Relaxed surfaces of Bi6WO12 (R-3)

Miller indices refer to the conventional cell with roughly a = 10.4 Å, c = 9.5 Å. A slab's termination, or an adsorbate's site, needn't be the most stable one. Unless it was free, the lattice is the bulk crystal's, which may come from another functional.

A (4-1-32) slab (30 Bi, 60 O and 5 W atoms), relaxed in r2SCAN+rVV10:
95
Lattice="6.7379 0 0 1.8472 19.51 0 0 0 29.922" pbc="T T F"
Bi 1.694 17.587 7.517
O 6.487 18.184 7.507
O 1.524 16.016 8.784
O 2.265 18.891 9.049
Bi 5.248 18.631 9.136
Bi 2.952 11.242 9.601
O 7.714 11.723 9.648
O 0.208 1.848 10.206
O 5.596 16.892 10.224
O 4.826 0.117 10.311
Bi 1.094 3.852 10.491
W 6.713 0.135 10.741
Bi 7.443 15.927 10.72
O 2.838 2.859 10.947
O 2.906 9.668 10.884
O 3.499 12.566 11.116
Bi 6.493 12.125 11.297
O 3.655 19.448 11.289
O 8.351 17.689 11.456
Bi 4.243 4.699 11.845
O 2.212 5.398 11.848
O 3.139 15.027 12.219
Bi 3.33 1.219 12.332
O 6.707 3.842 12.254
O 6.921 10.433 12.427
O 7.893 13.224 12.411
Bi 4.149 17.024 12.42
O 6.157 0.619 12.503
Bi 2.147 9.522 12.839
W 3.09 13.302 12.822
O 6.048 16.089 13.007
O 4.758 6.162 13.32
O 4.903 13.221 13.322
O 4.105 3.321 13.421
Bi 0.815 5.907 13.45
O 2.951 11.355 13.533
O 1.898 1.607 13.93
Bi 6.6 2.302 13.934
Bi 7.42 17.955 13.904
O 5.355 18.717 13.87
O 4.403 8.734 14.102
Bi 6.506 14.45 14.413
O 3.14 17.064 14.364
O 2.414 6.974 14.533
Bi 5.461 10.575 14.482
O 2.527 13.791 14.583
O 1.201 4.321 14.775
W 4.293 7.006 14.961
O 7.384 9.691 15.148
O 6.058 0.22 15.339
Bi 3.124 3.436 15.44
O 6.171 7.037 15.389
Bi 3.926 19.071 15.509
O 7.293 16.457 15.558
O 4.182 5.278 15.82
Bi 1.986 11.709 15.988
O 6.687 12.404 15.992
Bi 3.012 15.567 16.018
O 5.077 14.805 16.052
O 5.634 2.657 16.389
Bi 1.032 8.104 16.472
O 4.48 10.691 16.501
O 3.682 0.791 16.601
O 3.827 7.849 16.602
O 4.384 17.433 16.915
W 5.495 0.71 17.1
Bi 6.438 4.49 17.083
O 2.428 13.393 17.419
O 0.692 0.788 17.511
O 1.664 3.579 17.495
Bi 6.284 16.498 17.502
Bi 5.255 12.793 17.59
O 1.878 10.169 17.668
O 7.293 18.494 17.703
O 6.373 8.614 18.074
Bi 4.342 9.313 18.077
O 2.082 15.833 18.466
Bi 2.092 1.887 18.625
O 6.777 14.074 18.634
O 5.086 1.445 18.806
O 5.679 4.344 19.038
O 5.747 11.152 18.975
W 1.872 13.877 19.181
Bi 2.99 17.595 19.202
Bi 7.491 10.159 19.431
O 3.759 13.894 19.611
O 1.639 12.163 19.716
O 4.837 16.629 19.698
O 0.871 2.289 20.274
Bi 5.633 2.769 20.321
Bi 5.184 14.89 20.786
O 1.43 14.63 20.873
O 2.17 17.506 21.139
O 3.945 15.337 22.415
Bi 2 15.935 22.405

A (05-51) slab (36 Bi, 72 O and 6 W atoms), relaxed in r2SCAN+rVV10:
114
Lattice="10.3573 0 0 5.1787 15.8101 0 0 0 28.4558" pbc="T T F"
O 4.628 4.075 7.599
Bi 6.528 4.753 7.706
Bi 4.376 10.944 8.496
O 6.07 6.565 8.606
O 4.565 8.81 8.822
Bi 3.012 4.371 8.926
O 6.337 11.198 9.13
O 4.539 13.295 9.245
Bi 6.552 13.742 9.405
O 7.018 3.923 9.513
O 3.536 6.3 9.545
W 5.094 7.454 9.938
Bi 9.534 4.346 10.161
O 13.602 11.036 10.219
O 6.118 15.561 10.448
O 9.828 2.143 10.557
O 3.932 3.516 10.558
O 6.585 8.385 10.579
Bi 13.282 13.493 10.711
O 11.588 4.511 10.806
O 9.719 6.588 10.891
Bi 7.367 10.441 10.87
Bi 11.827 7.191 11.043
O 7.096 12.908 11.221
O 5.626 6.053 11.328
O 13.957 15.44 11.335
Bi 5.881 3.949 11.39
O 3.943 8.15 11.357
W 10.313 0.776 11.645
O 8.421 4.357 11.926
Bi 9.612 13.56 11.948
O 11.495 9.079 12.117
Bi 3.607 10.166 12.192
O 9.879 11.381 12.176
O 1.488 1.709 12.306
Bi 8.102 6.885 12.299
O 5.83 10.553 12.284
O 14.247 12.694 12.382
Bi 2.253 3.75 12.542
O 11.64 13.723 12.609
O 8.824 8.967 12.698
O 9.785 15.788 12.692
Bi 6.714 0.514 12.812
O 12.247 6.345 12.909
O 9.168 1.536 13.111
Bi 5.879 13.102 13.246
O 5.63 15.282 13.162
W 10.329 9.971 13.326
Bi 4.441 6.738 13.626
O 4.835 4.566 13.726
O 8.438 13.503 13.719
O 6.318 2.434 13.759
Bi 8.881 3.577 13.946
Bi 2.923 0.303 14.002
O 11.004 3.955 14.019
O 11.923 10.901 13.959
O 9.101 6.113 14.079
O 6.435 7.092 14.377
O 4.532 9.249 14.437
O 3.613 2.304 14.497
Bi 6.655 9.628 14.51
Bi 12.613 12.902 14.454
O 10.701 8.639 14.73
O 9.218 10.771 14.696
O 12.277 15.512 14.737
Bi 11.095 6.466 14.83
W 5.207 3.234 15.13
Bi 9.657 0.102 15.21
O 6.368 11.669 15.344
O 4.728 13.733 15.293
O 3.289 6.86 15.547
Bi 8.822 12.69 15.643
O 6.712 4.238 15.758
O 10.93 13.226 15.764
O 9.075 15.292 15.847
Bi 13.283 9.455 15.913
O 1.289 0.511 16.074
O 14.048 11.496 16.15
O 9.706 2.652 16.172
Bi 7.434 6.32 16.157
O 5.657 1.824 16.28
Bi 1.572 3.039 16.264
O 4.04 4.126 16.339
O 7.115 8.848 16.53
Bi 11.103 15.454 16.508
W 5.223 12.429 16.811
O 11.593 5.054 17.098
O 9.91 7.152 17.128
Bi 9.655 9.255 17.066
O 6.758 13.575 17.12
O 8.44 0.296 17.235
Bi 3.709 6.014 17.413
Bi 8.169 2.764 17.585
O 5.817 6.617 17.565
O 3.948 8.693 17.65
Bi 7.433 15.522 17.745
O 8.951 4.82 17.877
O 11.604 9.688 17.897
O 5.708 11.062 17.899
O 14.596 13.454 18.008
O 1.934 2.169 18.236
Bi 6.002 8.859 18.295
W 10.442 5.751 18.518
O 12 6.905 18.911
O 8.518 9.282 18.943
Bi 14.162 15.273 19.051
O 5.818 15.72 19.21
O 9.199 2.007 19.326
Bi 12.524 8.834 19.53
O 10.971 4.394 19.634
O 9.466 6.64 19.849
Bi 0.803 2.261 19.96
Bi 9.008 8.452 20.75
O 10.908 9.13 20.857

A (40-41) slab (30 Bi, 60 O and 5 W atoms), relaxed in r2SCAN+rVV10:
95
Lattice="10.3573 0 0 5.1787 12.7747 0 0 0 29.1484" pbc="T T F"
Bi 4.61 4.449 7.551
O 6.459 5.117 8.081
O 4.715 2.716 8.704
O 3.545 5.475 8.938
O 9.787 10.935 9.381
Bi 11.82 11.284 9.441
O 6.195 0.635 9.66
Bi 9.702 8.437 9.66
Bi 7.422 5.053 9.946
O 11.62 9.029 10.212
W 5.186 1.98 10.356
O 3.631 0.917 10.475
O 6.717 3.17 10.527
Bi 8.155 11.621 10.658
O 9.902 6.661 10.814
Bi 3.759 5.526 11.033
O 5.898 5.939 11.068
O 8.525 9.248 11.162
O 4.024 3.441 11.27
Bi 1.511 2.38 11.457
O 12.279 11.414 11.462
O 9.794 1.836 11.615
O 11.518 4.545 11.661
Bi 14.78 12.252 11.815
O 5.629 1.506 12.205
Bi 12.647 8.974 12.194
O 8.836 4.688 12.277
O 6.481 12.632 12.311
W 10.373 5.812 12.434
O 9.133 11.634 12.501
O 11.895 6.994 12.643
Bi 8.123 2.611 12.779
O 4.672 10.396 12.957
Bi 11.134 12.316 13.18
Bi 8.823 9.269 13.328
O 8.456 0.166 13.443
O 9.212 7.129 13.393
O 11.065 9.693 13.371
O 1.903 2.357 13.51
Bi 6.63 6.154 13.48
O 4.524 5.632 13.603
O 6.28 8.291 13.591
Bi 4.45 3.08 13.873
O 10.746 5.186 14.223
Bi 7.438 12.745 14.273
O 6.451 3.651 14.415
O 3.595 8.408 14.387
W 5.179 9.536 14.574
O 9.085 2.647 14.733
O 6.763 10.665 14.761
O 4.79 1.112 14.925
Bi 2.919 6.327 14.876
Bi 11.086 3.218 15.275
O 0.655 0.666 15.545
O 3.276 3.941 15.638
O 14.435 10.781 15.557
Bi 8.906 0.145 15.668
O 7.08 6.132 15.706
O 9.65 9.38 15.777
Bi 11.892 9.804 15.821
O 11.503 11.944 15.755
Bi 9.581 6.756 15.968
O 5.685 8.677 16.192
Bi 7.413 3.687 16.37
O 8.819 12.079 16.506
O 11.582 7.439 16.647
W 5.163 0.486 16.714
O 3.876 6.44 16.838
O 6.7 1.61 16.871
O 9.907 4.792 16.944
Bi 8.068 10.098 16.954
Bi 5.935 6.821 17.334
O 4.018 1.753 17.487
O 5.742 4.462 17.533
Bi 3.668 3.918 17.692
O 8.435 7.659 17.686
O 11.512 2.857 17.879
O 12.19 9.825 17.986
O 9.638 0.359 18.08
Bi 1.42 0.772 18.116
O 10.812 12.412 18.335
Bi 12.56 7.452 18.491
O 8.819 3.128 18.622
O 11.905 5.381 18.673
W 10.35 4.318 18.792
O 9.094 10.044 18.937
Bi 8.114 1.245 19.202
O 9.341 5.663 19.488
Bi 11.013 10.636 19.489
Bi 8.895 7.788 19.707
O 10.927 8.137 19.767
O 1.634 0.823 20.211
O 10.821 3.582 20.444
O 9.077 1.181 21.067
Bi 10.926 1.849 21.598
